Relaxed crystal structures

BaPdSn (P21/c), relaxed in r2SCAN:
{"group": "P2_1/c", "cell": {"a": 6.843, "b": 7.095, "c": 8.564, "beta": 122.32}, "sites": [["Ba", "4e", 0.2131, 0.1391, 0.4152], ["Pd", "4e", 0.3803, 0.6027, 0.3262], ["Sn", "4e", 0.2605, 0.6283, 0.5754]]}
